Relaxed surfaces of Fe23B6 (Fm-3m)

Miller indices refer to the conventional cell with roughly a = 10.7 Å. A slab's termination, or an adsorbate's site, needn't be the most stable one. Unless it was free, the lattice is the bulk crystal's, which may come from another functional.

A (111) slab with N added as an adsorbate (12 B, 46 Fe and 1 N atoms, net moment 102.6 μB), relaxed in RPBE with the first 39 atoms held:
59
Lattice="7.5638 0 0 -3.7819 6.5505 0 0 0 25.0304" pbc="T T F"
Fe -1.778 3.34 5.874
Fe 1.778 3.34 5.874
Fe 0 6.42 5.874
Fe 1.463 0.845 6.08
Fe 6.101 0.845 6.08
Fe 3.782 4.861 6.08
B 0 2.341 6.468
B -1.755 5.38 6.468
B 1.755 5.38 6.468
Fe 3.782 2.183 6.748
Fe 0 4.367 7.218
Fe 0 0 8.083
Fe -1.29 2.245 8.187
Fe 1.29 2.245 8.187
Fe -2.483 4.311 8.187
Fe 2.483 4.311 8.187
Fe -1.193 6.545 8.187
Fe 1.193 6.545 8.187
Fe 3.782 2.183 9.114
Fe 0 4.367 9.7
B 2.09 1.207 9.889
B 5.473 1.207 9.889
B 3.782 4.137 9.889
Fe 0 1.489 10.279
Fe -2.492 5.806 10.279
Fe 2.492 5.806 10.279
Fe 3.782 0.104 10.541
Fe 1.981 3.223 10.541
Fe 5.583 3.223 10.541
Fe 1.981 1.144 11.99
Fe 5.583 1.144 11.99
Fe 3.782 4.263 11.99
Fe 0 2.878 12.252
Fe -1.29 5.112 12.252
Fe 1.29 5.112 12.252
B 3.782 0.23 12.642
B 2.09 3.16 12.642
B 5.473 3.16 12.642
Fe 0 0 12.831
Fe 3.782 2.184 13.438
Fe 2.462 0.044 14.332
Fe 5.102 0.044 14.332
Fe 2.593 4.382 14.331
Fe 4.971 4.382 14.33
Fe 1.283 2.128 14.373
Fe 6.281 2.128 14.373
Fe 0 4.381 14.358
Fe 0 0.003 15.377
Fe 3.784 2.325 15.816
B -2.029 5.518 16.058
B 2.029 5.518 16.058
B 0 1.914 16.184
Fe -1.356 3.53 16.409
Fe 1.358 3.529 16.41
Fe 0 5.842 16.445
Fe 1.901 0.976 16.697
Fe 5.663 0.976 16.698
Fe 3.782 4.504 16.678
N 3.782 0.979 17.136

A (111) slab (12 B and 46 Fe atoms, net moment 104.1 μB), relaxed in RPBE with the first 39 atoms held:
58
Lattice="7.5638 0 0 -3.7819 6.5505 0 0 0 25.0304" pbc="T T F"
Fe -1.778 3.34 5.874
Fe 1.778 3.34 5.874
Fe 0 6.42 5.874
Fe 1.463 0.845 6.08
Fe 6.101 0.845 6.08
Fe 3.782 4.861 6.08
B 0 2.341 6.468
B -1.755 5.38 6.468
B 1.755 5.38 6.468
Fe 3.782 2.183 6.748
Fe 0 4.367 7.218
Fe 0 0 8.083
Fe -1.29 2.245 8.187
Fe 1.29 2.245 8.187
Fe -2.483 4.311 8.187
Fe 2.483 4.311 8.187
Fe -1.193 6.545 8.187
Fe 1.193 6.545 8.187
Fe 3.782 2.183 9.114
Fe 0 4.367 9.7
B 2.09 1.207 9.889
B 5.473 1.207 9.889
B 3.782 4.137 9.889
Fe 0 1.489 10.279
Fe -2.492 5.806 10.279
Fe 2.492 5.806 10.279
Fe 3.782 0.104 10.541
Fe 1.981 3.223 10.541
Fe 5.583 3.223 10.541
Fe 1.981 1.144 11.99
Fe 5.583 1.144 11.99
Fe 3.782 4.263 11.99
Fe 0 2.878 12.252
Fe -1.29 5.112 12.252
Fe 1.29 5.112 12.252
B 3.782 0.23 12.642
B 2.09 3.16 12.642
B 5.473 3.16 12.642
Fe 0 0 12.831
Fe 3.782 2.183 13.418
Fe 2.483 0.055 14.343
Fe 5.081 0.055 14.343
Fe 1.29 2.122 14.344
Fe 6.274 2.122 14.344
Fe 2.589 4.371 14.343
Fe 4.975 4.371 14.343
Fe 0 4.368 14.447
Fe -3.782 6.549 15.312
Fe 3.782 2.181 15.78
B 0 2.022 16.064
B -2.028 5.535 16.062
B 2.028 5.535 16.062
Fe -1.459 3.521 16.452
Fe 1.459 3.521 16.452
Fe 0 6.05 16.452
Fe 1.781 1.026 16.654
Fe 5.783 1.026 16.654
Fe 3.782 4.492 16.653

A (511) slab (30 B and 115 Fe atoms, net moment 295.6 μB), relaxed in r2SCAN:
145
Lattice="7.5421 0 0 -3.7711 19.595 0 0 0 23.8859" pbc="T T F"
Fe 2.316 3.639 7.251
Fe 5.226 3.639 7.251
Fe 3.771 9.517 7.286
B -1.947 10.494 7.405
B 1.947 10.494 7.405
Fe 3.771 0.482 7.606
B 0 0.585 7.57
Fe 0 6.621 7.593
Fe 0 15.071 7.555
Fe -2.198 16.273 7.669
Fe 2.198 16.273 7.669
Fe 2.496 6.054 7.838
Fe 5.046 6.054 7.838
Fe -2.333 18.832 7.795
Fe 2.333 18.832 7.795
Fe 3.771 11.931 7.858
Fe 1.735 8.478 8.033
Fe 5.807 8.478 8.033
Fe -1.175 12.329 7.955
Fe 1.175 12.329 7.955
Fe 0 17.617 8.131
Fe 0 4.23 8.292
Fe 0 10.181 8.297
Fe 1.32 1.809 8.39
Fe 6.222 1.809 8.39
B -1.741 14.29 8.361
B 1.741 14.29 8.361
B 3.771 4.445 8.527
Fe 3.771 14.636 8.699
Fe 3.771 2.32 9.059
B 0 8.132 9.114
Fe 3.771 17.11 9.281
B -1.69 17.583 9.347
B 1.69 17.583 9.347
Fe 3.771 8.039 9.421
Fe 2.469 10.587 9.381
Fe 5.073 10.587 9.381
Fe 0 13.858 9.614
Fe 2.035 4.021 9.674
Fe 5.507 4.021 9.674
Fe 0 0.04 9.835
Fe 1.297 6.542 9.798
Fe 6.245 6.542 9.798
Fe -1.181 19.587 9.847
Fe 1.181 19.587 9.847
Fe -2.476 13.07 10.005
Fe 2.476 13.07 10.005
Fe -1.704 15.621 10
Fe 1.704 15.621 10
Fe 3.771 5.734 10.172
B 2.078 2.007 10.369
B 5.464 2.007 10.369
Fe 0 11.528 10.424
Fe 0 2.504 10.497
Fe -1.265 9.003 10.565
Fe 1.265 9.003 10.565
Fe 0 17.359 10.62
B 3.771 11.554 10.76
Fe 0 4.77 11.186
B 0 15.297 11.178
Fe -2.471 17.863 11.309
Fe 2.471 17.863 11.309
B 2.07 5.28 11.356
B 5.473 5.28 11.356
Fe 3.771 9.543 11.352
Fe 3.771 15.223 11.395
Fe 3.771 1.6 11.536
Fe -1.971 11.236 11.835
Fe 1.971 11.236 11.835
Fe 0 7.257 11.943
Fe 2.589 7.257 11.943
Fe 4.953 7.257 11.943
Fe -1.29 13.762 11.933
Fe 1.29 13.762 11.933
Fe 1.29 0.753 11.953
Fe 6.252 0.753 11.953
Fe 1.971 3.279 12.051
Fe 5.571 3.279 12.051
Fe 3.771 12.915 12.349
Fe 3.771 4.971 12.533
B 2.07 9.235 12.53
B 5.473 9.235 12.53
Fe 0 18.886 12.491
Fe -1.3 16.247 12.577
Fe 1.3 16.247 12.577
Fe 0 9.745 12.7
B 3.771 18.813 12.708
B 3.771 2.961 13.126
Fe 1.265 5.512 13.32
Fe 6.277 5.512 13.32
Fe 3.771 16.751 13.266
Fe 0 12.011 13.389
Fe 0 2.987 13.462
B -2.078 12.508 13.517
B 2.078 12.508 13.517
Fe 3.771 8.781 13.714
Fe 2.476 1.445 13.881
Fe 5.066 1.445 13.881
Fe -2.067 18.489 13.886
Fe 2.067 18.489 13.886
Fe -2.59 14.523 14.038
Fe 2.59 14.523 14.038
Fe -1.297 7.973 14.088
Fe 1.297 7.973 14.088
Fe 0 14.475 14.051
Fe 2.035 10.494 14.212
Fe 5.507 10.494 14.212
Fe 0 0.656 14.272
Fe 2.469 3.928 14.505
Fe 5.073 3.928 14.505
Fe 3.771 6.476 14.465
B -2.081 16.527 14.539
B 2.081 16.527 14.539
Fe 0 17 14.605
B 0 6.383 14.772
Fe 3.771 12.195 14.826
Fe 0 19.474 15.187
B 3.771 10.07 15.359
B 1.741 0.225 15.525
B 5.801 0.225 15.525
Fe -1.32 12.706 15.496
Fe 1.32 12.706 15.496
Fe 0 4.333 15.589
Fe 0 10.284 15.593
Fe 3.771 16.493 15.755
Fe 1.175 2.185 15.931
Fe 6.367 2.185 15.931
Fe 1.735 6.036 15.853
Fe 5.807 6.036 15.853
Fe 3.771 2.584 16.028
Fe 2.496 8.461 16.048
Fe 5.046 8.461 16.048
Fe -1.438 15.278 16.091
Fe 1.438 15.278 16.091
Fe -1.574 17.837 16.217
Fe 1.574 17.837 16.217
Fe 0 7.894 16.293
B 0 13.93 16.315
Fe 3.771 14.033 16.28
Fe 3.771 19.039 16.331
B 1.947 4.021 16.481
B 5.596 4.021 16.481
Fe 3.771 4.998 16.6
Fe 2.316 10.876 16.635
Fe 5.226 10.876 16.635

A (311) slab (24 B and 92 Fe atoms, net moment 235.8 μB), relaxed in r2SCAN:
116
Lattice="7.5421 0 0 -3.7711 12.5072 0 0 0 26.2515" pbc="T T F"
Fe 0 0.16 7.122
Fe 3.771 2.997 7.26
Fe 2.546 7.796 7.255
Fe 4.996 7.796 7.255
Fe -1.346 11.746 7.342
Fe 1.346 11.746 7.342
B 1.946 3.926 7.509
B 5.596 3.926 7.509
Fe 3.771 10.283 7.678
Fe 1.765 1.814 7.841
Fe 5.777 1.814 7.841
B 0 10.115 7.781
Fe 3.771 5.459 8.019
Fe 0 7.994 7.995
Fe 0 3.47 8.324
Fe -1.229 5.678 8.321
Fe 1.229 5.678 8.321
Fe -1.735 9.644 8.769
Fe 1.735 9.644 8.769
B 0 1.346 8.86
Fe 3.771 1.14 9.123
B -1.663 7.573 9.181
B 1.663 7.573 9.181
Fe -2.481 12.15 9.305
Fe 2.481 12.15 9.305
Fe 3.771 7.93 9.365
Fe 2.498 3.723 9.455
Fe 5.044 3.723 9.455
Fe 0 11.252 9.578
Fe 0 6.948 10.261
Fe 1.274 1.97 10.415
Fe 6.268 1.97 10.415
Fe 3.771 10.132 10.412
Fe 2.492 6.058 10.491
Fe 5.05 6.058 10.491
Fe 0 4.504 10.622
B -1.719 10.639 10.642
B 1.719 10.639 10.642
B 3.771 4.421 10.994
Fe -1.772 8.564 11.023
Fe 1.772 8.564 11.023
Fe 3.771 2.335 11.262
Fe 2.589 0.002 11.529
Fe 4.953 0.002 11.529
Fe 3.771 12.494 11.52
Fe 0 10.155 11.778
Fe 1.991 3.943 12.001
Fe 5.551 3.943 12.001
B 0 8.068 12.062
Fe 3.771 7.966 12.323
B 2.07 1.874 12.404
B 5.472 1.874 12.404
Fe -1.291 6.432 12.517
Fe 1.291 6.432 12.517
Fe 0 2.339 12.634
Fe -2.474 10.553 12.636
Fe 2.474 10.553 12.636
Fe 3.771 5.546 12.741
Fe 3.771 1.276 13.511
Fe 0 4.483 13.618
Fe -1.297 8.777 13.615
Fe 1.297 8.777 13.615
Fe 1.291 0.39 13.735
Fe 6.251 0.39 13.735
B 2.07 4.948 13.848
B 5.472 4.948 13.848
Fe 0 11.364 13.929
B 3.771 11.262 14.189
Fe 1.991 2.879 14.251
Fe 5.551 2.879 14.251
Fe 3.771 9.174 14.474
Fe 0 6.836 14.731
Fe 2.589 6.821 14.722
Fe 4.953 6.821 14.722
Fe 3.771 4.487 14.989
Fe -1.999 10.765 15.229
Fe 1.999 10.765 15.229
B 3.771 2.401 15.257
Fe 0 2.318 15.629
B -2.052 8.69 15.61
B 2.052 8.69 15.61
Fe 2.492 0.764 15.761
Fe 5.05 0.764 15.761
Fe -1.274 4.852 15.837
Fe 1.274 4.852 15.837
Fe 0 9.197 15.84
Fe 3.771 12.381 15.99
Fe 3.771 8.077 16.673
Fe 2.498 3.1 16.796
Fe 5.044 3.1 16.796
Fe -1.29 7.18 16.946
Fe 1.29 7.18 16.946
Fe 0 11.399 16.887
Fe 3.771 5.682 17.129
B -2.108 11.756 17.071
B 2.108 11.756 17.071
B 0 5.476 17.392
Fe -2.036 9.685 17.483
Fe 2.036 9.685 17.483
Fe 1.229 1.144 17.93
Fe 6.313 1.144 17.93
Fe 0 3.352 17.928
Fe 3.771 1.363 18.232
Fe 3.771 11.335 18.257
Fe 1.765 5.008 18.411
Fe 5.777 5.008 18.411
B 3.771 9.214 18.471
Fe 0 9.046 18.574
B 1.946 2.896 18.742
B 5.596 2.896 18.742
Fe 2.425 7.583 18.91
Fe 5.117 7.583 18.91
Fe 3.771 3.825 18.992
Fe -1.225 11.533 18.996
Fe 1.225 11.533 18.996
Fe 0 6.663 19.13

A (210) slab (30 B and 115 Fe atoms, net moment 294.5 μB), relaxed in r2SCAN with the first 51 atoms held:
145
Lattice="10.6662 0 0 -5.3331 11.9252 0 0 0 26.3868" pbc="T T F"
B 5.333 2.149 11.087
Fe -2.667 8.348 11.206
Fe 2.667 8.348 11.206
B 0 2.621 11.324
Fe 3.5 3.131 11.578
Fe 7.166 3.131 11.578
Fe 5.333 7.229 11.578
Fe 4.085 0.558 11.687
Fe 6.581 0.558 11.687
Fe -3.5 11.105 11.653
Fe 3.5 11.105 11.653
Fe -1.248 6.444 11.84
Fe 1.248 6.444 11.84
B 0 10.851 12.162
Fe 0 8.72 12.324
B 2.402 4.77 12.398
Fe 5.333 4.77 12.398
B 8.264 4.77 12.398
Fe 0 0.82 12.472
B 5.333 10.614 12.634
Fe -1.248 3.096 12.956
Fe 1.248 3.096 12.956
Fe 4.085 8.982 13.109
Fe 6.581 8.982 13.109
Fe -1.833 10.36 13.144
Fe 1.833 10.36 13.144
Fe 5.333 2.311 13.218
Fe 3.5 6.41 13.218
Fe 7.166 6.41 13.218
B 0 6.919 13.472
Fe 2.667 1.193 13.591
Fe 8 1.193 13.591
B 5.333 7.392 13.709
Fe 5.333 0.074 13.963
Fe 3.5 3.95 14.038
Fe 7.166 3.95 14.038
Fe -1.833 7.901 13.963
Fe 1.833 7.901 13.963
Fe -1.248 5.328 14.072
Fe 1.248 5.328 14.072
Fe -4.085 11.214 14.225
Fe 4.085 11.214 14.225
B 0 3.696 14.547
Fe 0 1.565 14.709
B -2.931 9.54 14.783
Fe 0 9.54 14.783
B 2.931 9.54 14.783
Fe 5.333 5.59 14.857
B 5.333 3.459 15.02
Fe 4.085 7.866 15.341
Fe 6.581 7.866 15.341
Fe -3.73 9.061 7.26
Fe 3.73 9.061 7.26
B -2.845 7.218 7.711
B 2.845 7.218 7.711
Fe 5.333 3.068 7.795
Fe 0 7.317 7.818
Fe 5.333 11.33 7.883
B 5.333 0.892 8.058
Fe 4.007 5.507 8.198
Fe 6.659 5.507 8.198
Fe -1.335 11.269 8.299
Fe 1.335 11.269 8.299
Fe 1.924 0.948 8.391
Fe 8.742 0.948 8.391
Fe 0 4.639 8.453
Fe -1.839 8.74 8.61
Fe 1.839 8.74 8.61
B 5.333 9.297 8.626
B 0 9.703 8.765
Fe 2.62 3.576 8.896
Fe 8.046 3.576 8.896
Fe 0 2.375 9.176
Fe -1.81 6.248 9.172
Fe 1.81 6.248 9.172
Fe 4.114 7.727 9.278
Fe 6.552 7.727 9.278
Fe -3.528 10.331 9.274
Fe 3.528 10.331 9.274
Fe 4.067 1.659 9.437
Fe 6.599 1.659 9.437
B 5.333 6.098 9.765
Fe 5.333 3.974 9.879
B 2.935 0.022 10.019
B 7.732 0.022 10.019
Fe 0 0.081 10.111
Fe 0 7.967 10.118
B 0 5.841 10.252
Fe -1.22 10.28 10.526
Fe 1.22 10.28 10.526
Fe -1.257 4.195 10.721
Fe 1.257 4.195 10.721
Fe 3.489 5.61 10.754
Fe 7.177 5.61 10.754
Fe 5.333 9.476 10.814
Fe 1.839 1.64 10.86
Fe 8.827 1.64 10.86
Fe 4.079 1.824 15.514
Fe 6.587 1.824 15.514
Fe 1.821 3.199 15.521
Fe 8.845 3.199 15.521
Fe 0 7.085 15.601
Fe -1.803 11.166 15.607
Fe 1.803 11.166 15.607
B 5.333 11.687 15.825
Fe -2.623 5.983 15.997
Fe 2.623 5.983 15.997
B 5.333 0.235 16.13
Fe 1.825 0.738 16.305
Fe 8.842 0.738 16.305
Fe 0 4.852 16.322
Fe -4.089 10.102 16.428
Fe 4.089 10.102 16.428
Fe -1.798 8.749 16.486
Fe 1.798 8.749 16.486
Fe 4.054 4.05 16.624
Fe 6.612 4.05 16.624
B 5.333 8.448 16.92
Fe 5.333 6.314 17.149
Fe 0 2.318 17.207
B 2.846 2.366 17.19
B 7.82 2.366 17.19
B 0 8.238 17.377
Fe 0 10.39 17.393
Fe 4.028 0.65 17.722
Fe 6.638 0.65 17.722
Fe -1.27 6.674 17.917
Fe 1.27 6.674 17.917
Fe -3.524 7.906 17.865
Fe 3.524 7.906 17.865
Fe 5.333 11.795 17.942
Fe -1.669 4.015 17.981
Fe 1.669 4.015 17.981
Fe -2.805 10.7 18.242
Fe 2.805 10.7 18.242
B 5.333 4.473 18.309
B 0 5.16 18.407
Fe 3.472 5.503 18.567
Fe 7.194 5.503 18.567
Fe 5.333 9.565 18.704
Fe 1.837 1.31 18.768
Fe 8.83 1.31 18.768
Fe 4.03 2.929 18.791
Fe 6.636 2.929 18.791
B 5.333 1.414 19.018

A (211) slab (30 B and 115 Fe atoms, net moment 297 μB), relaxed in r2SCAN:
145
Lattice="7.5421 0 0 0 18.4744 0 0 0 25.8422" pbc="T T F"
Fe 0 3.759 7.161
Fe 2.023 2.486 7.488
Fe 5.519 2.486 7.488
B 1.832 4.605 7.536
B 5.71 4.605 7.536
Fe 1.226 8.417 7.939
Fe 6.316 8.417 7.939
B 3.771 1.717 8.336
Fe 3.771 3.961 8.294
Fe 0 6.021 8.329
Fe 2.275 0.161 8.427
Fe 5.267 0.161 8.427
Fe 2.548 6.159 8.647
Fe 4.994 6.159 8.647
Fe 0 13.16 8.59
Fe 0 17.577 8.562
Fe 0 1.583 8.686
Fe 3.771 8.473 8.696
Fe 2.456 12.289 8.692
Fe 5.086 12.289 8.692
B 3.771 10.589 8.84
Fe 0 10.753 8.766
Fe 3.771 16.115 9.221
Fe 1.275 4.047 9.412
Fe 6.267 4.047 9.412
Fe 1.749 14.706 9.542
Fe 5.794 14.706 9.542
B 1.787 16.846 9.47
B 5.755 16.846 9.47
Fe 2.035 9.965 9.74
Fe 5.507 9.965 9.74
B 2.108 7.871 9.804
B 5.434 7.871 9.804
Fe 2.496 2.126 10.006
Fe 5.046 2.126 10.006
Fe 0 8.189 10.048
B 0 14.037 10.515
Fe 0 16.155 10.501
Fe 3.771 18.411 10.596
Fe 1.187 0.009 10.716
Fe 6.355 0.009 10.716
Fe 3.771 4.611 10.705
Fe 1.294 12.328 10.679
Fe 6.248 12.328 10.679
Fe 3.771 13.856 10.68
Fe 1.288 6.164 10.843
Fe 6.254 6.164 10.843
Fe 3.771 7.084 10.769
Fe 3.771 11.393 10.813
Fe 0 2.376 10.948
B 0 4.475 11.039
Fe 0 10.17 11.445
Fe 2.481 16.35 11.429
Fe 5.062 16.35 11.429
Fe 2.001 8.521 11.797
Fe 5.541 8.521 11.797
B 2.053 10.62 11.756
B 5.489 10.62 11.756
B 1.696 1.692 11.938
B 5.846 1.692 11.938
Fe 1.781 3.806 11.926
Fe 5.761 3.806 11.926
Fe 1.29 14.448 12.138
Fe 6.252 14.448 12.138
Fe 3.771 2.097 12.234
B 3.771 7.872 12.739
Fe 3.771 9.966 12.828
Fe 0 0.869 12.9
Fe 0 5.29 12.943
Fe 2.492 6.177 12.911
Fe 5.05 6.177 12.911
Fe 0 12.316 12.921
Fe 2.586 12.316 12.921
Fe 4.956 12.316 12.921
Fe 0 16.909 12.856
Fe 2.492 18.456 12.931
Fe 5.05 18.456 12.931
Fe 0 7.724 12.986
Fe 3.771 14.666 13.015
B 3.771 16.761 13.103
Fe 3.771 4.061 13.608
Fe 1.29 10.185 13.704
Fe 6.252 10.185 13.704
Fe 1.781 2.352 13.916
Fe 5.761 2.352 13.916
B 1.696 4.467 13.904
B 5.846 4.467 13.904
Fe 2.001 16.112 14.046
Fe 5.541 16.112 14.046
B 2.053 14.013 14.086
B 5.489 14.013 14.086
Fe 2.481 8.283 14.413
Fe 5.062 8.283 14.413
Fe 0 14.462 14.398
B 0 1.683 14.803
Fe 0 3.783 14.894
Fe 3.771 13.24 15.029
Fe 1.288 18.468 14.999
Fe 6.254 18.468 14.999
Fe 3.771 1.547 15.137
Fe 1.187 6.149 15.126
Fe 6.355 6.149 15.126
Fe 3.771 17.548 15.073
Fe 3.771 6.222 15.246
Fe 3.771 10.777 15.162
Fe 1.294 12.304 15.163
Fe 6.248 12.304 15.163
Fe 0 8.477 15.342
B 0 10.596 15.327
Fe 2.496 4.032 15.837
Fe 5.046 4.032 15.837
Fe 0 16.444 15.794
B 2.108 16.761 16.039
B 5.434 16.761 16.039
Fe 2.035 14.667 16.102
Fe 5.507 14.667 16.102
Fe 1.749 9.927 16.3
Fe 5.794 9.927 16.3
Fe 1.275 2.111 16.43
Fe 6.267 2.111 16.43
B 1.787 7.786 16.373
B 5.755 7.786 16.373
Fe 3.771 8.517 16.621
B 3.771 14.043 17.002
Fe 2.456 12.343 17.15
Fe 5.086 12.343 17.15
Fe 0 13.88 17.076
Fe 3.771 16.159 17.146
Fe 2.548 -0.001 17.195
Fe 4.994 -0.001 17.195
Fe 0 4.575 17.157
Fe 0 7.055 17.28
Fe 0 11.473 17.252
Fe 2.275 5.997 17.415
Fe 5.267 5.997 17.415
Fe 0 0.137 17.513
Fe 3.771 2.197 17.548
B 3.771 4.441 17.506
Fe 1.226 16.215 17.903
Fe 6.316 16.215 17.903
B 1.832 1.553 18.306
B 5.71 1.553 18.306
Fe 2.023 3.672 18.355
Fe 5.519 3.672 18.355
Fe 0 2.399 18.682

A (331) slab (30 B and 115 Fe atoms, net moment 295.6 μB), relaxed in r2SCAN:
145
Lattice="7.5421 0 0 3.7711 16.4377 0 0 0 25.8024" pbc="T T F"
Fe 1.759 3.829 7.224
Fe 5.785 3.828 7.224
Fe 3.771 12.084 7.282
Fe 5.159 14.388 7.303
Fe 9.925 14.389 7.303
Fe 6.324 9.01 7.369
Fe 8.76 9.01 7.369
B 7.543 2.758 7.487
Fe 3.771 2.515 7.627
B 5.412 10.897 7.591
B 9.672 10.897 7.591
Fe 3.771 9.57 7.782
Fe 3.771 5.258 7.851
Fe 7.542 0.112 7.997
Fe 7.542 11.147 7.97
Fe 7.542 6.826 8.082
Fe 6.335 16.417 8.082
Fe 8.749 16.417 8.082
B 1.715 5.597 8.377
B 5.827 5.597 8.377
Fe 7.542 14.005 8.579
Fe 2.452 7.508 8.748
Fe 5.09 7.508 8.748
B 3.771 13.598 8.695
Fe 7.542 4.454 8.765
Fe 1.307 2.052 8.855
Fe 6.236 2.052 8.855
Fe 5.587 12.497 8.902
Fe 9.497 12.497 8.902
Fe 5.5 10.02 9.501
Fe 9.584 10.02 9.501
Fe 2.469 3.983 9.653
Fe 5.073 3.983 9.653
Fe 5.055 14.972 9.714
Fe 10.029 14.972 9.714
Fe 3.771 1.647 9.758
Fe 7.542 8.614 9.796
B 3.771 8.845 9.773
B 2.079 0.478 10.099
B 5.463 0.478 10.099
Fe 7.542 11.505 10.331
Fe 7.542 15.654 10.29
Fe 3.771 6.104 10.428
Fe 6.364 6.058 10.417
Fe 8.72 6.058 10.417
Fe 7.542 0.602 10.547
Fe 3.771 12.841 10.635
B 5.47 11.641 10.854
B 9.614 11.641 10.854
Fe 7.542 3.48 11.039
B 3.771 3.183 11.164
Fe 3.771 10.427 11.238
Fe 6.246 13.586 11.229
Fe 8.838 13.586 11.229
Fe 2.468 8.146 11.292
Fe 5.074 8.146 11.292
Fe 1.985 2.092 11.428
Fe 5.557 2.092 11.427
Fe 6.253 10.047 12.034
Fe 8.831 10.046 12.035
Fe 5.787 16.082 12.004
Fe 9.297 16.082 12.004
Fe 2.481 4.577 12.133
Fe 5.061 4.577 12.133
Fe 7.542 7.733 12.083
Fe 3.771 14.688 12.288
B 7.542 14.948 12.264
B 1.695 6.529 12.445
B 5.847 6.529 12.445
Fe 7.542 5.301 12.664
Fe 7.542 1.13 12.841
Fe 4.948 12.112 12.901
Fe 7.542 12.112 12.901
Fe 10.136 12.112 12.901
Fe 3.771 6.656 12.961
Fe 3.771 2.485 13.138
B 2.076 1.257 13.358
B 5.466 1.257 13.358
B 7.542 9.276 13.539
Fe 3.771 9.536 13.514
Fe 3.771 0.053 13.719
Fe 1.29 3.21 13.669
Fe 6.252 3.21 13.669
Fe 5.787 8.142 13.799
Fe 9.297 8.142 13.799
Fe 6.253 14.177 13.768
Fe 8.831 14.177 13.768
Fe 1.786 5.694 14.375
Fe 5.756 5.694 14.375
Fe 5.074 16.078 14.51
Fe 10.011 16.078 14.51
B 7.542 4.604 14.639
Fe 6.246 10.638 14.574
Fe 8.838 10.638 14.574
Fe 3.771 13.797 14.564
Fe 3.771 4.307 14.764
B 5.47 12.582 14.948
B 9.614 12.583 14.948
Fe 3.771 11.383 15.167
Fe 3.771 7.185 15.255
Fe 2.593 1.729 15.386
Fe 4.949 1.729 15.386
Fe 7.542 1.683 15.374
Fe 7.542 8.57 15.513
Fe 7.542 12.719 15.472
B 1.692 7.309 15.704
B 5.85 7.309 15.704
Fe 7.542 6.139 16.044
B 3.771 15.379 16.029
Fe 7.542 15.61 16.007
Fe 1.302 3.803 16.15
Fe 6.24 3.803 16.15
Fe 2.487 9.252 16.089
Fe 5.055 9.252 16.089
Fe 5.5 14.204 16.302
Fe 9.584 14.204 16.302
Fe 2.464 5.734 16.947
Fe 5.078 5.734 16.947
Fe 5.587 11.727 16.9
Fe 9.498 11.727 16.9
Fe 3.771 3.333 17.038
Fe 1.319 0.278 17.054
Fe 6.223 0.278 17.054
B 3.771 10.626 17.107
Fe 7.542 10.219 17.224
B 2.056 2.189 17.425
B 5.486 2.189 17.426
Fe 3.771 0.961 17.721
Fe 6.335 7.807 17.72
Fe 8.749 7.806 17.721
Fe 3.771 7.675 17.806
Fe 7.542 13.077 17.832
Fe 7.542 2.528 17.952
Fe 3.771 14.654 18.02
Fe 7.542 5.272 18.175
B 5.412 13.327 18.211
B 9.673 13.327 18.211
B 3.77 5.029 18.315
Fe 6.324 15.214 18.434
Fe 8.761 15.214 18.434
Fe 2.383 9.836 18.499
Fe 5.159 9.835 18.5
Fe 3.771 12.14 18.52
Fe 2.012 3.957 18.579
Fe 5.529 3.958 18.579
